Relaxed surfaces of CaLa3Fe4O12 (Pm)

Miller indices refer to the conventional cell with roughly a = 5.6 Å, b = 7.9 Å, c = 5.6 Å, beta = 90.1°. A slab's termination, or an adsorbate's site, needn't be the most stable one. Unless it was free, the lattice is the bulk crystal's, which may come from another functional.

A (12-1) slab with H added as an adsorbate (4 Ca, 16 Fe, 1 H, 12 La and 48 O atoms, net moment 1.1 μB), relaxed in RPBE with the first 56 atoms held:
81
Lattice="7.9435 0 0 0.1382 11.16 0 0 0 26.4344" pbc="T T F"
O 5.726 0.995 6.765
O 1.816 4.444 6.79
O 1.823 9.97 6.778
O 5.993 6.61 6.857
O 4.052 8.395 7.302
O 4.127 3.049 7.639
La 3.921 10.991 7.578
Fe 1.717 2.915 7.748
La 7.855 10.924 7.724
O 7.78 2.275 7.799
Fe 5.882 2.537 7.767
La 4.015 5.449 7.761
Ca 7.985 5.702 7.825
Fe 2.171 8.412 7.823
Fe 5.843 8.083 7.862
O 7.716 8.312 8.097
O 2.095 6.659 8.645
O 2.222 1.158 8.719
O 6.208 4.224 8.761
O 5.674 9.843 8.776
O 5.422 7.002 9.426
O 5.597 1.498 9.483
O 1.654 3.789 9.491
O 2.273 9.39 9.497
O 7.926 11.085 10.134
La 7.713 2.549 10.417
La 3.675 2.599 10.467
Fe 1.913 5.497 10.523
Fe 5.915 5.515 10.518
O 3.885 5.054 10.582
O 7.892 5.932 10.61
Fe 2.013 11.018 10.593
Fe 5.953 11.024 10.576
La 0.173 8.373 10.662
Ca 4.083 8.42 10.71
O 3.99 11.108 11.012
O 1.602 1.524 11.716
O 2.264 7.144 11.732
O 6.144 9.382 11.678
O 6.242 3.908 11.785
O 1.594 9.851 12.15
O 6.167 1.062 12.23
O 1.705 4.344 12.223
O 5.642 6.627 12.19
O 3.885 2.698 12.924
La 3.811 5.321 13.207
La 7.716 5.372 13.257
Fe 2.013 8.287 13.308
Fe 5.953 8.27 13.313
Fe 1.913 2.636 13.366
Fe 5.915 2.631 13.383
O 7.926 7.827 13.372
O 3.99 8.705 13.4
Ca 0.042 0.032 13.5
La 4.214 11.145 13.452
O 7.892 2.72 13.802
O 5.662 4.353 14.444
O 6.302 9.934 14.416
O 2.088 1.058 14.466
O 2.398 6.748 14.488
O 5.545 1.473 15.114
O 2.217 3.934 15.107
O 1.696 9.437 15.16
O 5.751 7.035 15.288
O 0.175 5.476 15.859
Fe 1.878 0.023 16.038
Fe 2.054 5.614 16.078
La 7.848 8.093 16.054
La 3.881 8.319 16.134
Fe 6.105 10.884 16.105
La 7.9 2.801 16.193
Fe 5.674 5.282 16.152
O 3.898 10.719 16.191
O 7.868 0.321 16.305
Ca 3.997 2.835 16.285
O 3.825 5.347 16.609
O 1.912 7.131 17.091
O 6.1 9.297 17.105
O 6.069 3.768 17.168
O 2.107 1.862 17.352
H 2.082 1.572 18.277

A (12-1) slab with OH added as an adsorbate (4 Ca, 16 Fe, 1 H, 12 La and 49 O atoms, net moment 0.9 μB), relaxed in RPBE with the first 56 atoms held:
82
Lattice="7.9435 0 0 0.1382 11.16 0 0 0 26.4344" pbc="T T F"
O 5.726 0.995 6.765
O 1.816 4.444 6.79
O 1.823 9.97 6.778
O 5.993 6.61 6.857
O 4.052 8.395 7.302
O 4.127 3.049 7.639
La 3.921 10.991 7.578
Fe 1.717 2.915 7.748
La 7.855 10.924 7.724
O 7.78 2.275 7.799
Fe 5.882 2.537 7.767
La 4.015 5.449 7.761
Ca 7.985 5.702 7.825
Fe 2.171 8.412 7.823
Fe 5.843 8.083 7.862
O 7.716 8.312 8.097
O 2.095 6.659 8.645
O 2.222 1.158 8.719
O 6.208 4.224 8.761
O 5.674 9.843 8.776
O 5.422 7.002 9.426
O 5.597 1.498 9.483
O 1.654 3.789 9.491
O 2.273 9.39 9.497
O 7.926 11.085 10.134
La 7.713 2.549 10.417
La 3.675 2.599 10.467
Fe 1.913 5.497 10.523
Fe 5.915 5.515 10.518
O 3.885 5.054 10.582
O 7.892 5.932 10.61
Fe 2.013 11.018 10.593
Fe 5.953 11.024 10.576
La 0.173 8.373 10.662
Ca 4.083 8.42 10.71
O 3.99 11.108 11.012
O 1.602 1.524 11.716
O 2.264 7.144 11.732
O 6.144 9.382 11.678
O 6.242 3.908 11.785
O 1.594 9.851 12.15
O 6.167 1.062 12.23
O 1.705 4.344 12.223
O 5.642 6.627 12.19
O 3.885 2.698 12.924
La 3.811 5.321 13.207
La 7.716 5.372 13.257
Fe 2.013 8.287 13.308
Fe 5.953 8.27 13.313
Fe 1.913 2.636 13.366
Fe 5.915 2.631 13.383
O 7.926 7.827 13.372
O 3.99 8.705 13.4
Ca 0.042 0.032 13.5
La 4.214 11.145 13.452
O 7.892 2.72 13.802
O 2.114 1.029 14.346
O 5.672 4.35 14.422
O 2.413 6.753 14.488
O 6.245 9.91 14.523
O 5.517 1.385 15.048
O 1.686 9.449 15.124
O 2.233 3.911 15.209
O 5.749 7.03 15.301
O 0.206 5.503 15.812
O 0.028 0.307 15.95
Fe 1.875 0.057 16.049
La 7.87 8.083 16.021
Fe 5.625 5.26 16.122
Fe 2.057 5.58 16.094
La 3.804 8.27 16.088
O 3.752 10.638 16.089
Fe 6.119 10.954 16.128
La 0.056 2.743 16.24
Ca 4.13 2.51 16.6
O 3.824 5.425 16.652
O 2.048 1.506 17.1
O 6.123 3.842 17.14
O 1.877 7.152 17.08
O 6.155 9.449 17.1
O 5.695 0.959 17.634
H 5.671 0.391 18.421

A (12-1) slab with OH added as an adsorbate (4 Ca, 16 Fe, 1 H, 12 La and 49 O atoms, net moment 1.1 μB), relaxed in RPBE with the first 56 atoms held:
82
Lattice="7.9435 0 0 0.1382 11.16 0 0 0 26.4344" pbc="T T F"
O 6.093 3.746 6.785
O 1.91 7.138 6.835
O 6.096 9.366 6.837
O 2.067 1.594 6.859
O 3.81 5.308 7.288
Ca 3.965 2.76 7.613
La 0.055 2.804 7.729
O 3.789 10.709 7.741
Fe 1.886 0.092 7.83
O 7.91 0.321 7.786
Fe 5.651 5.248 7.769
Fe 2.061 5.617 7.844
La 3.854 8.329 7.789
La 7.846 8.1 7.869
Fe 6.168 10.914 7.863
O 0.198 5.486 8.081
O 5.745 7.025 8.586
O 1.692 9.514 8.72
O 5.511 1.437 8.818
O 2.221 3.935 8.82
O 2.418 6.777 9.428
O 5.661 4.359 9.502
O 6.291 9.919 9.52
O 2.099 1.031 9.56
O 7.892 2.72 10.133
Ca 0.042 0.032 10.435
O 3.99 8.705 10.535
La 4.214 11.145 10.482
Fe 1.913 2.636 10.568
Fe 5.915 2.631 10.551
O 7.926 7.827 10.563
Fe 2.013 8.287 10.627
Fe 5.953 8.27 10.621
La 3.811 5.321 10.728
La 7.716 5.372 10.677
O 3.885 2.698 11.011
O 6.167 1.062 11.704
O 1.705 4.344 11.711
O 5.642 6.627 11.744
O 1.594 9.851 11.785
O 6.242 3.908 12.15
O 1.602 1.524 12.219
O 2.264 7.144 12.203
O 6.144 9.382 12.256
O 3.99 11.108 12.923
Ca 4.083 8.42 13.224
O 7.892 5.932 13.325
La 0.173 8.373 13.272
Fe 2.013 11.018 13.341
O 3.885 5.054 13.353
Fe 1.913 5.497 13.411
Fe 5.915 5.515 13.417
Fe 5.953 11.024 13.358
La 7.713 2.549 13.518
La 3.675 2.599 13.467
O 7.926 11.085 13.801
O 5.592 1.515 14.419
O 2.27 9.383 14.427
O 5.4 7.021 14.499
O 1.678 3.813 14.559
O 2.217 1.196 15.103
O 6.221 4.289 15.115
O 5.654 9.902 15.234
O 2.092 6.65 15.302
O 7.676 8.31 15.782
O 7.709 2.261 15.987
Ca 7.959 5.699 16.047
Fe 5.87 2.556 16.117
La 4.08 5.499 16.093
Fe 5.836 8.136 16.071
Fe 2.199 8.407 16.09
Fe 1.789 2.839 16.221
O 4.133 3.13 16.154
La 7.818 10.967 16.245
La 3.811 11.094 16.5
O 4.048 8.408 16.645
O 1.697 4.313 17.14
O 5.997 6.632 17.056
O 1.758 9.882 17.143
O 5.688 1.068 17.182
O 2.066 1.637 17.705
H 2.123 2.173 18.512

A (12-1) slab with OH added as an adsorbate (4 Ca, 16 Fe, 1 H, 12 La and 49 O atoms, net moment 0.7 μB), relaxed in RPBE with the first 56 atoms held:
82
Lattice="7.9435 0 0 0.1382 11.16 0 0 0 26.4344" pbc="T T F"
O 5.726 0.995 6.765
O 1.816 4.444 6.79
O 1.823 9.97 6.778
O 5.993 6.61 6.857
O 4.052 8.395 7.302
O 4.127 3.049 7.639
La 3.921 10.991 7.578
Fe 1.717 2.915 7.748
La 7.855 10.924 7.724
O 7.78 2.275 7.799
Fe 5.882 2.537 7.767
La 4.015 5.449 7.761
Ca 7.985 5.702 7.825
Fe 2.171 8.412 7.823
Fe 5.843 8.083 7.862
O 7.716 8.312 8.097
O 2.095 6.659 8.645
O 2.222 1.158 8.719
O 6.208 4.224 8.761
O 5.674 9.843 8.776
O 5.422 7.002 9.426
O 5.597 1.498 9.483
O 1.654 3.789 9.491
O 2.273 9.39 9.497
O 7.926 11.085 10.134
La 7.713 2.549 10.417
La 3.675 2.599 10.467
Fe 1.913 5.497 10.523
Fe 5.915 5.515 10.518
O 3.885 5.054 10.582
O 7.892 5.932 10.61
Fe 2.013 11.018 10.593
Fe 5.953 11.024 10.576
La 0.173 8.373 10.662
Ca 4.083 8.42 10.71
O 3.99 11.108 11.012
O 1.602 1.524 11.716
O 2.264 7.144 11.732
O 6.144 9.382 11.678
O 6.242 3.908 11.785
O 1.594 9.851 12.15
O 6.167 1.062 12.23
O 1.705 4.344 12.223
O 5.642 6.627 12.19
O 3.885 2.698 12.924
La 3.811 5.321 13.207
La 7.716 5.372 13.257
Fe 2.013 8.287 13.308
Fe 5.953 8.27 13.313
Fe 1.913 2.636 13.366
Fe 5.915 2.631 13.383
O 7.926 7.827 13.372
O 3.99 8.705 13.4
Ca 0.042 0.032 13.5
La 4.214 11.145 13.452
O 7.892 2.72 13.802
O 2.086 1.004 14.357
O 6.274 9.919 14.404
O 5.664 4.338 14.538
O 2.433 6.78 14.502
O 2.23 3.888 15.039
O 5.521 1.439 15.102
O 5.67 6.97 15.179
O 1.663 9.485 15.328
O 0.239 5.424 15.756
Fe 2.071 5.592 16.048
Fe 6.186 10.932 16.034
Fe 1.881 0.07 16.105
O 7.905 0.364 16.126
La 0.093 2.804 16.165
Fe 5.681 5.319 16.214
La 7.773 7.982 16.188
La 3.844 8.308 16.182
O 3.779 10.7 16.179
Ca 3.962 2.787 16.258
O 3.772 5.228 16.586
O 2.071 1.608 17.047
O 6.063 3.811 17.116
O 1.904 7.074 17.106
O 6.088 9.439 17.073
O 6.169 6.511 17.661
H 6.338 5.962 18.445

A (12-1) slab (4 Ca, 16 Fe, 12 La and 48 O atoms, net moment 0.1 μB), relaxed in RPBE with the first 56 atoms held:
80
Lattice="7.9435 0 0 0.1382 11.16 0 0 0 26.4344" pbc="T T F"
O 6.093 3.746 6.785
O 1.91 7.138 6.835
O 6.096 9.366 6.837
O 2.067 1.594 6.859
O 3.81 5.308 7.288
Ca 3.965 2.76 7.613
La 0.055 2.804 7.729
O 3.789 10.709 7.741
Fe 1.886 0.092 7.83
O 7.91 0.321 7.786
Fe 5.651 5.248 7.769
Fe 2.061 5.617 7.844
La 3.854 8.329 7.789
La 7.846 8.1 7.869
Fe 6.168 10.914 7.863
O 0.198 5.486 8.081
O 5.745 7.025 8.586
O 1.692 9.514 8.72
O 5.511 1.437 8.818
O 2.221 3.935 8.82
O 2.418 6.777 9.428
O 5.661 4.359 9.502
O 6.291 9.919 9.52
O 2.099 1.031 9.56
O 7.892 2.72 10.133
Ca 0.042 0.032 10.435
O 3.99 8.705 10.535
La 4.214 11.145 10.482
Fe 1.913 2.636 10.568
Fe 5.915 2.631 10.551
O 7.926 7.827 10.563
Fe 2.013 8.287 10.627
Fe 5.953 8.27 10.621
La 3.811 5.321 10.728
La 7.716 5.372 10.677
O 3.885 2.698 11.011
O 6.167 1.062 11.704
O 1.705 4.344 11.711
O 5.642 6.627 11.744
O 1.594 9.851 11.785
O 6.242 3.908 12.15
O 1.602 1.524 12.219
O 2.264 7.144 12.203
O 6.144 9.382 12.256
O 3.99 11.108 12.923
Ca 4.083 8.42 13.224
O 7.892 5.932 13.325
La 0.173 8.373 13.272
Fe 2.013 11.018 13.341
O 3.885 5.054 13.353
Fe 1.913 5.497 13.411
Fe 5.915 5.515 13.417
Fe 5.953 11.024 13.358
La 7.713 2.549 13.518
La 3.675 2.599 13.467
O 7.926 11.085 13.801
O 1.655 3.79 14.443
O 2.272 9.39 14.437
O 5.597 1.499 14.451
O 5.421 7.002 14.508
O 2.221 1.158 15.216
O 6.207 4.226 15.176
O 5.673 9.845 15.157
O 2.095 6.659 15.292
O 7.715 8.312 15.837
O 7.78 2.275 16.133
Ca 7.985 5.704 16.112
Fe 5.843 8.085 16.072
Fe 2.172 8.412 16.112
Fe 5.882 2.538 16.167
Fe 1.717 2.916 16.185
La 4.016 5.449 16.173
La 7.855 10.924 16.211
O 4.126 3.048 16.291
La 3.922 10.992 16.356
O 4.053 8.396 16.633
O 1.815 4.444 17.146
O 5.992 6.613 17.077
O 5.726 0.995 17.169
O 1.823 9.969 17.156

A (12-1) slab with O added as an adsorbate (4 Ca, 16 Fe, 12 La and 49 O atoms, net moment 0.4 μB), relaxed in RPBE with the first 56 atoms held:
81
Lattice="7.9435 0 0 0.1382 11.16 0 0 0 26.4344" pbc="T T F"
O 6.093 3.746 6.785
O 1.91 7.138 6.835
O 6.096 9.366 6.837
O 2.067 1.594 6.859
O 3.81 5.308 7.288
Ca 3.965 2.76 7.613
La 0.055 2.804 7.729
O 3.789 10.709 7.741
Fe 1.886 0.092 7.83
O 7.91 0.321 7.786
Fe 5.651 5.248 7.769
Fe 2.061 5.617 7.844
La 3.854 8.329 7.789
La 7.846 8.1 7.869
Fe 6.168 10.914 7.863
O 0.198 5.486 8.081
O 5.745 7.025 8.586
O 1.692 9.514 8.72
O 5.511 1.437 8.818
O 2.221 3.935 8.82
O 2.418 6.777 9.428
O 5.661 4.359 9.502
O 6.291 9.919 9.52
O 2.099 1.031 9.56
O 7.892 2.72 10.133
Ca 0.042 0.032 10.435
O 3.99 8.705 10.535
La 4.214 11.145 10.482
Fe 1.913 2.636 10.568
Fe 5.915 2.631 10.551
O 7.926 7.827 10.563
Fe 2.013 8.287 10.627
Fe 5.953 8.27 10.621
La 3.811 5.321 10.728
La 7.716 5.372 10.677
O 3.885 2.698 11.011
O 6.167 1.062 11.704
O 1.705 4.344 11.711
O 5.642 6.627 11.744
O 1.594 9.851 11.785
O 6.242 3.908 12.15
O 1.602 1.524 12.219
O 2.264 7.144 12.203
O 6.144 9.382 12.256
O 3.99 11.108 12.923
Ca 4.083 8.42 13.224
O 7.892 5.932 13.325
La 0.173 8.373 13.272
Fe 2.013 11.018 13.341
O 3.885 5.054 13.353
Fe 1.913 5.497 13.411
Fe 5.915 5.515 13.417
Fe 5.953 11.024 13.358
La 7.713 2.549 13.518
La 3.675 2.599 13.467
O 7.926 11.085 13.801
O 5.62 1.518 14.398
O 2.231 9.4 14.401
O 1.662 3.854 14.542
O 5.396 7.026 14.48
O 2.216 1.159 14.959
O 6.22 4.301 15.134
O 5.649 9.92 15.216
O 2.106 6.727 15.285
O 7.657 8.32 15.772
O 7.723 2.282 15.961
Fe 5.824 8.145 16.048
Fe 5.893 2.591 16.106
O 4.134 3.079 16.078
La 4.036 5.478 16.121
Ca 7.984 5.711 16.067
Fe 2.248 8.455 16.063
La 7.788 10.987 16.245
Fe 1.763 2.84 16.3
La 3.59 0.144 16.6
O 4.045 8.408 16.626
O 5.981 6.64 17.031
O 1.788 4.408 17.114
O 1.758 9.879 17.109
O 5.721 1.127 17.181
O 2.052 1.689 17.572

A (12-1) slab with Cl added as an adsorbate (4 Ca, 1 Cl, 16 Fe, 12 La and 48 O atoms, net moment 1.2 μB), relaxed in RPBE with the first 56 atoms held:
81
Lattice="7.9435 0 0 0.1382 11.16 0 0 0 26.4344" pbc="T T F"
O 6.093 3.746 6.785
O 1.91 7.138 6.835
O 6.096 9.366 6.837
O 2.067 1.594 6.859
O 3.81 5.308 7.288
Ca 3.965 2.76 7.613
La 0.055 2.804 7.729
O 3.789 10.709 7.741
Fe 1.886 0.092 7.83
O 7.91 0.321 7.786
Fe 5.651 5.248 7.769
Fe 2.061 5.617 7.844
La 3.854 8.329 7.789
La 7.846 8.1 7.869
Fe 6.168 10.914 7.863
O 0.198 5.486 8.081
O 5.745 7.025 8.586
O 1.692 9.514 8.72
O 5.511 1.437 8.818
O 2.221 3.935 8.82
O 2.418 6.777 9.428
O 5.661 4.359 9.502
O 6.291 9.919 9.52
O 2.099 1.031 9.56
O 7.892 2.72 10.133
Ca 0.042 0.032 10.435
O 3.99 8.705 10.535
La 4.214 11.145 10.482
Fe 1.913 2.636 10.568
Fe 5.915 2.631 10.551
O 7.926 7.827 10.563
Fe 2.013 8.287 10.627
Fe 5.953 8.27 10.621
La 3.811 5.321 10.728
La 7.716 5.372 10.677
O 3.885 2.698 11.011
O 6.167 1.062 11.704
O 1.705 4.344 11.711
O 5.642 6.627 11.744
O 1.594 9.851 11.785
O 6.242 3.908 12.15
O 1.602 1.524 12.219
O 2.264 7.144 12.203
O 6.144 9.382 12.256
O 3.99 11.108 12.923
Ca 4.083 8.42 13.224
O 7.892 5.932 13.325
La 0.173 8.373 13.272
Fe 2.013 11.018 13.341
O 3.885 5.054 13.353
Fe 1.913 5.497 13.411
Fe 5.915 5.515 13.417
Fe 5.953 11.024 13.358
La 7.713 2.549 13.518
La 3.675 2.599 13.467
O 7.926 11.085 13.801
O 5.593 1.518 14.41
O 2.275 9.396 14.417
O 1.687 3.808 14.523
O 5.409 7.023 14.49
O 6.198 4.294 15.117
O 2.209 1.197 15.175
O 2.095 6.661 15.247
O 5.666 9.9 15.222
O 7.686 8.294 15.768
O 7.701 2.29 15.988
Ca 7.947 5.717 16.038
Fe 5.862 2.556 16.117
O 4.108 3.118 16.148
La 4.068 5.497 16.107
Fe 5.845 8.132 16.058
Fe 2.191 8.393 16.064
Fe 1.829 2.894 16.236
La 7.851 11.003 16.262
La 3.835 11.044 16.493
O 4.046 8.403 16.616
O 5.995 6.641 17.049
O 1.744 4.423 17.056
O 1.762 9.847 17.117
O 5.694 1.067 17.155
Cl 1.961 1.637 18.245

A (12-1) slab with Cl added as an adsorbate (4 Ca, 1 Cl, 16 Fe, 12 La and 48 O atoms, net moment 0.8 μB), relaxed in RPBE with the first 56 atoms held:
81
Lattice="7.9435 0 0 0.1382 11.16 0 0 0 26.4344" pbc="T T F"
O 5.726 0.995 6.765
O 1.816 4.444 6.79
O 1.823 9.97 6.778
O 5.993 6.61 6.857
O 4.052 8.395 7.302
O 4.127 3.049 7.639
La 3.921 10.991 7.578
Fe 1.717 2.915 7.748
La 7.855 10.924 7.724
O 7.78 2.275 7.799
Fe 5.882 2.537 7.767
La 4.015 5.449 7.761
Ca 7.985 5.702 7.825
Fe 2.171 8.412 7.823
Fe 5.843 8.083 7.862
O 7.716 8.312 8.097
O 2.095 6.659 8.645
O 2.222 1.158 8.719
O 6.208 4.224 8.761
O 5.674 9.843 8.776
O 5.422 7.002 9.426
O 5.597 1.498 9.483
O 1.654 3.789 9.491
O 2.273 9.39 9.497
O 7.926 11.085 10.134
La 7.713 2.549 10.417
La 3.675 2.599 10.467
Fe 1.913 5.497 10.523
Fe 5.915 5.515 10.518
O 3.885 5.054 10.582
O 7.892 5.932 10.61
Fe 2.013 11.018 10.593
Fe 5.953 11.024 10.576
La 0.173 8.373 10.662
Ca 4.083 8.42 10.71
O 3.99 11.108 11.012
O 1.602 1.524 11.716
O 2.264 7.144 11.732
O 6.144 9.382 11.678
O 6.242 3.908 11.785
O 1.594 9.851 12.15
O 6.167 1.062 12.23
O 1.705 4.344 12.223
O 5.642 6.627 12.19
O 3.885 2.698 12.924
La 3.811 5.321 13.207
La 7.716 5.372 13.257
Fe 2.013 8.287 13.308
Fe 5.953 8.27 13.313
Fe 1.913 2.636 13.366
Fe 5.915 2.631 13.383
O 7.926 7.827 13.372
O 3.99 8.705 13.4
Ca 0.042 0.032 13.5
La 4.214 11.145 13.452
O 7.892 2.72 13.802
O 2.096 1.007 14.358
O 5.675 4.311 14.445
O 6.26 9.945 14.417
O 2.411 6.776 14.497
O 5.517 1.398 15.094
O 2.206 3.901 15.063
O 5.727 7.068 15.161
O 1.663 9.495 15.28
O 0.203 5.453 15.813
Fe 6.203 10.973 15.979
Fe 1.903 0.064 16.09
O 7.894 0.385 16.103
Fe 2.057 5.584 16.055
La 7.825 7.999 16.145
La 0.073 2.819 16.211
La 3.874 8.27 16.165
O 3.808 10.671 16.151
Ca 3.978 2.777 16.295
Fe 5.671 5.287 16.317
O 3.793 5.243 16.545
O 6.205 9.604 17.045
O 2.1 1.563 17.051
O 6.061 3.647 17.107
O 1.932 7.077 17.081
Cl 6.052 6.75 18.248
